Relaxed surfaces of Ge2I2Te (R-3m)

Miller indices refer to the conventional cell with roughly a = 4.2 Å, c = 31.8 Å. A slab's termination, or an adsorbate's site, needn't be the most stable one. Unless it was free, the lattice is the bulk crystal's, which may come from another functional.

A (0001) slab (2 Ge, 2 I and 1 Te atoms), relaxed in r2SCAN:
5
Lattice="4.245 0 0 -2.1225 3.6762 0 0 0 21.2421" pbc="T T F"
I 0 0 7.151
Ge 2.122 1.225 8.903
Te 0 2.451 10.621
Ge 0 0 12.339
I 2.122 1.225 14.091

A (0 1 -1 11) slab (12 Ge, 12 I and 6 Te atoms), relaxed in r2SCAN:
30
Lattice="4.245 0 0 2.1225 17.1689 0 0 0 28.0946" pbc="T T F"
I 4.246 4.259 6.95
Ge 2.123 6.61 7.826
Te 4.246 8.499 8.169
Ge 2.121 10.711 9.129
I 2.124 1.473 9.236
I 4.244 12.608 9.435
Ge 4.247 3.443 9.552
Te 2.123 5.62 10.399
Ge 4.245 7.561 10.782
I 2.122 9.809 11.686
I 2.122 15.716 11.729
Ge 2.123 0.785 12.531
Te 4.245 2.717 12.899
Ge 2.121 4.858 13.728
I 4.245 12.936 14.015
I 4.244 6.822 14.08
Ge 2.124 14.9 14.367
Te 4.245 17.041 15.195
Ge 4.245 1.804 15.564
I 2.123 4.042 16.366
I 2.123 9.949 16.408
Ge 4.244 12.196 17.312
Te 2.122 14.138 17.695
Ge 4.243 16.315 18.542
I 4.246 7.15 18.66
I 4.244 1.116 18.859
Ge 2.124 9.047 18.966
Te 4.244 11.259 19.925
Ge 2.122 13.148 20.268
I 4.244 15.499 21.145

A (01-18) slab (12 Ge, 12 I and 6 Te atoms), relaxed in r2SCAN:
30
Lattice="4.245 0 0 0 14.463 0 0 0 28.9096" pbc="T T F"
I 0 5.085 7.002
Ge 2.122 7.532 7.5
Te 0 9.457 7.538
Ge 2.122 11.783 8.136
I 0 13.712 8.151
I 2.122 2.698 9.691
Ge 0 4.695 9.708
Te 2.122 6.967 10.196
Ge 0 8.949 10.263
I 2.122 11.293 10.8
I 0 0.188 12.578
Ge 2.122 2.518 13.031
Te 0 4.485 13.104
Ge 2.122 6.721 13.603
I 0 8.723 13.658
I 2.122 12.24 15.252
Ge 0 14.242 15.307
Te 2.122 2.015 15.805
Ge 0 3.982 15.878
I 2.122 6.312 16.331
I 0 9.669 18.109
Ge 2.122 12.014 18.647
Te 0 13.996 18.714
Ge 2.122 1.804 19.202
I 0 3.801 19.219
I 2.122 7.25 20.759
Ge 0 9.18 20.774
Te 2.122 11.505 21.371
Ge 0 13.43 21.41
I 2.122 1.415 21.907
